Relaxed structures from a DFT study of a Ru vacancy in a stack of amorphous HfO2 between Ru(0001) electrodes

They can include metastable forms and reference structures, such as a clean host or a free molecule. Learned potentials proposed many of the starting structures, and made any amorphous part.

A periodic cell (Hf43O86Ru74), relaxed in r2SCAN:
203
Lattice="9.7515 0 0 0.3751 9.7442 0 0.8912 0.2495 27.3937" pbc="T T T"
Ru 3.007 3.48 0.01
Ru 5.764 4.159 0.022
Ru 9.088 7.391 0.042
Ru 1.942 8.115 0.026
Ru 9.48 0.318 0.057
Ru 2.324 0.956 0.06
Ru 7.582 2.275 0.056
Ru 0.418 2.818 0.137
Ru 8.324 4.803 0.077
Ru 4.583 3.095 2.049
Ru 2.716 5.066 2.018
Ru 5.329 5.72 2.013
Ru 0.837 6.985 2.049
Ru 3.472 7.638 2.02
Ru 6.102 8.293 2.011
Ru 3.839 0.483 2.078
Ru 6.454 1.135 2.051
Ru 9.088 1.775 2.144
Ru 7.224 3.727 2.138
Ru 9.849 4.401 2.131
Ru 7.951 6.34 2.062
Ru 8.704 8.932 2.093
Ru 1.597 9.584 2.082
Ru 1.96 2.435 2.167
Ru 2.341 0.902 4.237
Ru 4.972 1.568 4.199
Ru 7.59 2.197 4.229
Ru 0.459 2.877 4.243
Ru 3.083 3.576 4.203
Ru 5.701 4.215 4.173
Ru 8.344 4.836 4.225
Ru 1.242 5.503 4.215
Ru 3.837 6.137 4.187
Ru 6.461 6.785 4.211
Ru 9.108 7.429 4.226
Ru 1.969 8.072 4.248
Ru 4.598 8.717 4.2
Ru 7.206 9.367 4.221
Ru 9.471 0.254 4.252
Ru 1.966 2.441 6.322
Ru 4.589 3.108 6.279
Ru 7.178 3.721 6.309
Ru 3.443 7.653 6.346
Ru 3.827 0.467 6.362
Ru 6.457 1.134 6.366
Ru 9.095 1.783 6.383
Ru 9.835 4.406 6.352
Ru 2.715 5.067 6.378
Ru 5.34 5.705 6.374
Ru 7.977 6.313 6.351
Ru 0.864 7.033 6.408
Ru 6.056 8.289 6.376
Ru 8.694 8.939 6.401
Ru 1.584 9.538 6.444
Ru 3.151 3.505 8.317
Ru 4.978 1.679 8.376
Ru 7.548 2.224 8.392
Ru 0.547 2.873 8.376
Ru 5.66 4.198 8.384
Ru 8.325 4.739 8.367
Ru 6.545 6.785 8.431
Ru 9.069 7.381 8.41
Ru 4.504 8.727 8.445
Ru 9.408 0.234 8.501
Ru 2.358 0.968 8.47
Ru 1.215 5.482 8.477
Ru 3.824 6.137 8.523
Ru 7.065 9.436 8.453
O 1.62 2.079 10.16
O 8.746 3.489 10.267
O 7.614 7.077 10.325
O 6.456 0.272 10.537
O 1.243 5.288 10.612
O 9.212 0.165 10.781
O 3.682 5.914 10.758
Hf 2.111 7.287 10.876
Hf 8.884 5.494 10.966
Hf 2.744 3.76 11.109
Hf 5.657 6.275 11.085
Hf 4.482 0.203 11.172
Hf 9.668 2.049 11.281
Hf 8.105 8.731 11.528
O 4.079 2.153 11.56
O 6.98 4.888 11.612
O 9.899 7.367 11.599
O 2.953 9.027 11.634
O 5.806 8.146 11.852
O 1.205 3.23 12.297
O 3.52 4.228 12.895
O 9.178 4.916 12.95
O 2.236 6.921 12.989
O 7.977 7.093 13.112
O 5.357 6.033 13.17
O 4.456 0.313 13.312
O 9.149 1.777 13.318
O 7.603 9.509 13.388
Hf 4.368 2.462 13.707
O 6.24 3.075 13.699
Hf 7.205 4.781 13.705
Hf 10.024 6.668 13.72
Hf 2.824 9.312 13.75
O 2.244 1.569 13.883
Hf 6.188 7.932 13.923
Hf 0.811 2.968 14.333
Hf 3.557 5.847 14.263
O 10.468 8.746 14.341
O 4.215 7.912 14.535
O 1.477 5.019 14.56
Hf 8.373 0.62 14.82
O 8.622 3.906 15.248
O 6.763 6.181 15.169
O 4.231 4.239 15.267
O 4.37 1.632 15.675
O 9.552 6.629 15.771
O 2.684 9.477 15.846
O 6.406 8.671 15.864
O 9.877 1.56 15.953
O 2.578 6.774 16.13
O 7.283 1.562 16.203
O 1.919 3.144 16.241
O 8.844 8.947 16.45
Hf 1.123 8.349 16.508
Hf 4.65 9.503 16.47
Hf 1.322 5.141 16.645
Hf 7.596 7.088 16.744
Hf 4.023 3.194 16.945
Hf 7.95 3.391 17.047
O 5.931 3.596 17.691
O 5.333 6.529 17.668
Hf 0.994 1.945 17.807
O 3.066 4.811 17.812
O 7.855 5.38 17.846
Hf 7.463 0.293 17.946
O 9.925 3.952 17.923
O 5.498 0.676 17.978
O 1.008 6.697 18.055
O 3.863 8.791 18.139
O 3.018 1.819 18.24
O 1.058 9.632 18.155
Hf 3.348 6.825 18.357
O 8.511 1.981 18.472
O 7.496 8.122 18.503
Hf 6.018 5.218 18.99
Hf 4.332 0.8 19.653
Hf 9.603 5.523 19.687
O 4.302 6.05 20.033
O 2.44 7.585 20.031
O 8.626 9.77 20.058
O 7.353 6.157 20.225
Hf 1.031 9.023 20.198
O 1.555 4.838 20.296
O 10.411 1.584 20.4
O 8.479 3.959 20.369
O 9.519 7.444 20.438
O 5.545 8.762 20.397
O 6.149 1.461 20.621
O 5.638 4.086 20.658
Hf 7.47 8.124 20.697
Hf 8.347 2.011 20.808
O 3.208 9.742 20.785
O 3.605 2.48 20.873
Hf 3.221 4.565 21.3
Hf 4.023 7.785 21.379
Hf 7.045 5.041 21.981
Hf 2.013 1.449 22.07
Hf 5.329 2.438 22.226
O 5.904 6.862 22.177
O 1.234 9.29 22.211
O 2.953 6.251 22.419
O 7.319 3.04 22.452
O 8.894 5.684 22.494
O 8.889 1.299 22.744
O 2.012 3.45 22.702
O 7.722 8.6 22.735
O 4.752 4.251 22.931
O 3.976 1.164 22.995
O 4.077 8.35 23.363
Hf 9.439 9.121 23.575
O 6.95 5.334 24.096
O 10.382 7.417 24.096
Hf 6.178 7.466 24.132
O 1.719 1.282 24.159
Hf 2.651 6.909 24.302
Hf 7.992 2.234 24.365
O 5.987 2.365 24.418
Hf 9.133 5.8 24.439
O 9.361 3.684 24.492
Hf 1.647 3.259 24.721
Hf 3.551 0.248 24.754
Hf 5.328 4.292 24.951
O 4.599 6.302 25.043
O 1.61 5.335 25.064
O 8.46 0.434 25.184
O 7.934 7.369 25.184
O 3.559 3.464 25.323
O 5.685 9.095 25.256
O 2.643 8.589 25.412
Ru 2.018 5.67 27.339
Ru 4.72 6.352 27.295
Ru 7.437 7.019 27.298
Ru 5.512 9.008 27.344
Ru 8.167 9.683 27.344
Ru 5.873 1.865 27.376

A periodic cell (Hf43O86Ru74), relaxed in r2SCAN:
203
Lattice="9.7515 0 0 0.3751 9.7442 0 0.8912 0.2495 27.3937" pbc="T T T"
Ru 9.419 0.255 0.05
Ru 2.954 3.418 0.006
Ru 5.706 4.097 0.028
Ru 9.029 7.327 0.036
Ru 1.891 8.062 0.02
Ru 2.271 0.898 0.068
Ru 7.523 2.212 0.058
Ru 0.36 2.758 0.13
Ru 8.266 4.738 0.07
Ru 2.658 5 2.015
Ru 5.269 5.653 2.02
Ru 0.779 6.922 2.042
Ru 3.411 7.573 2.022
Ru 6.039 8.229 2.014
Ru 3.777 0.417 2.084
Ru 6.396 1.07 2.054
Ru 9.023 1.713 2.142
Ru 4.522 3.032 2.051
Ru 7.161 3.663 2.135
Ru 9.786 4.34 2.124
Ru 7.892 6.274 2.057
Ru 8.643 8.866 2.092
Ru 1.533 9.518 2.083
Ru 1.899 2.374 2.155
Ru 9.405 0.184 4.239
Ru 2.278 0.834 4.226
Ru 4.911 1.503 4.197
Ru 7.52 2.133 4.226
Ru 0.388 2.815 4.226
Ru 3.024 3.507 4.207
Ru 5.635 4.146 4.185
Ru 8.279 4.766 4.225
Ru 1.181 5.435 4.209
Ru 3.771 6.066 4.194
Ru 6.399 6.716 4.214
Ru 9.047 7.359 4.223
Ru 1.904 8.001 4.243
Ru 4.536 8.647 4.206
Ru 7.142 9.299 4.218
Ru 1.877 2.363 6.277
Ru 4.517 3.037 6.311
Ru 7.108 3.652 6.33
Ru 7.909 6.241 6.342
Ru 3.758 0.397 6.365
Ru 6.388 1.059 6.365
Ru 9.023 1.717 6.364
Ru 9.77 4.344 6.351
Ru 2.655 4.992 6.401
Ru 5.271 5.64 6.39
Ru 0.8 6.957 6.402
Ru 3.378 7.57 6.353
Ru 6.001 8.217 6.377
Ru 8.636 8.872 6.403
Ru 1.527 9.458 6.426
Ru 0.436 2.815 8.341
Ru 3.026 3.348 8.347
Ru 4.917 1.585 8.372
Ru 7.467 2.141 8.394
Ru 5.611 4.109 8.377
Ru 8.266 4.656 8.382
Ru 6.486 6.714 8.436
Ru 8.971 7.33 8.425
Ru 9.383 0.161 8.499
Ru 2.314 0.824 8.46
Ru 1.169 5.428 8.46
Ru 3.78 6.067 8.517
Ru 4.432 8.652 8.454
Ru 7.035 9.363 8.457
O 1.743 2.311 9.98
O 8.764 3.492 10.315
O 7.694 7.104 10.29
Hf 1.645 8.372 10.311
O 1.229 5.188 10.504
O 6.579 0.346 10.555
O 3.87 5.704 10.651
O 9.509 0.098 10.791
Hf 8.986 5.527 10.966
Hf 2.833 3.947 11.119
Hf 5.685 6.317 11.116
Hf 4.556 0.304 11.172
Hf 9.805 2.117 11.266
Hf 8.149 8.736 11.534
O 4.142 2.249 11.56
O 7.04 4.954 11.625
O 10.003 7.439 11.566
O 2.886 9.283 11.593
O 5.866 8.222 11.835
O 1.277 3.272 12.278
O 9.264 5.008 12.947
O 3.536 4.317 12.957
O 8.04 7.179 13.059
O 5.39 6.13 13.192
O 4.474 0.355 13.279
O 9.203 1.83 13.268
O 2.325 7.212 13.305
O 7.643 9.581 13.367
Hf 4.386 2.53 13.715
O 6.259 3.156 13.71
Hf 7.275 4.832 13.703
Hf 10.135 6.759 13.713
Hf 2.878 9.308 13.768
O 2.277 1.621 13.894
Hf 6.27 8.004 13.933
Hf 0.877 3.016 14.327
Hf 3.615 5.944 14.319
O 10.417 8.882 14.373
O 1.538 5.078 14.569
O 4.347 8.024 14.675
Hf 8.45 0.655 14.795
O 6.857 6.262 15.148
O 8.652 3.959 15.223
O 4.272 4.293 15.306
O 4.403 1.652 15.667
O 9.628 6.692 15.756
O 2.701 9.518 15.839
O 6.513 8.738 15.88
O 9.902 1.645 15.951
O 7.33 1.594 16.194
O 1.968 3.186 16.242
O 2.646 6.817 16.208
Hf 4.692 9.508 16.446
Hf 1.16 8.397 16.527
O 8.904 8.998 16.485
Hf 1.376 5.178 16.655
Hf 7.688 7.139 16.742
Hf 4.068 3.213 16.951
Hf 7.993 3.415 17.024
O 5.982 3.625 17.683
O 5.355 6.555 17.67
Hf 1.03 1.989 17.802
O 3.102 4.826 17.845
O 7.895 5.418 17.84
Hf 7.476 0.336 17.931
O 9.958 3.982 17.911
O 5.514 0.719 17.965
O 1 6.718 18.068
O 3.901 8.83 18.133
O 3.039 1.855 18.249
O 1.113 9.672 18.165
Hf 3.393 6.852 18.353
O 8.54 2.009 18.471
O 7.517 8.158 18.504
Hf 6.055 5.244 18.979
Hf 4.343 0.804 19.633
Hf 9.622 5.556 19.675
O 4.33 6.069 20.044
O 2.464 7.604 20.022
O 8.66 9.792 20.055
O 7.373 6.19 20.229
Hf 1.056 9.045 20.195
O 1.564 4.852 20.299
O 10.43 1.609 20.413
O 8.49 3.988 20.356
O 5.559 8.771 20.4
O 9.542 7.466 20.454
O 6.166 1.465 20.609
O 5.66 4.1 20.644
Hf 7.496 8.16 20.688
Hf 8.368 2.039 20.79
O 3.22 9.756 20.779
O 3.621 2.493 20.872
Hf 3.238 4.58 21.281
Hf 4.038 7.795 21.378
Hf 7.054 5.058 21.971
Hf 2.033 1.464 22.063
Hf 5.341 2.442 22.207
O 5.903 6.864 22.19
O 1.258 9.3 22.214
O 7.331 3.055 22.438
O 2.955 6.261 22.415
O 8.9 5.685 22.509
O 8.892 1.307 22.732
O 2.022 3.461 22.704
O 7.74 8.596 22.746
O 4.753 4.252 22.922
O 3.993 1.164 22.99
O 4.086 8.348 23.373
Hf 9.462 9.136 23.565
O 6.944 5.331 24.096
O 10.368 7.418 24.114
Hf 6.168 7.458 24.14
O 1.726 1.284 24.153
Hf 7.996 2.237 24.342
Hf 2.641 6.907 24.295
O 5.993 2.363 24.396
Hf 9.12 5.799 24.449
O 9.357 3.686 24.506
Hf 3.549 0.245 24.744
Hf 1.649 3.259 24.709
Hf 5.321 4.28 24.935
O 4.583 6.286 25.047
O 1.612 5.331 25.071
O 8.485 0.448 25.181
O 7.907 7.346 25.226
O 3.56 3.439 25.315
O 5.674 9.085 25.275
O 2.636 8.584 25.408
Ru 1.963 5.613 27.327
Ru 4.669 6.3 27.297
Ru 7.376 6.96 27.311
Ru 5.814 1.807 27.383
Ru 5.454 8.95 27.352
Ru 8.103 9.615 27.351
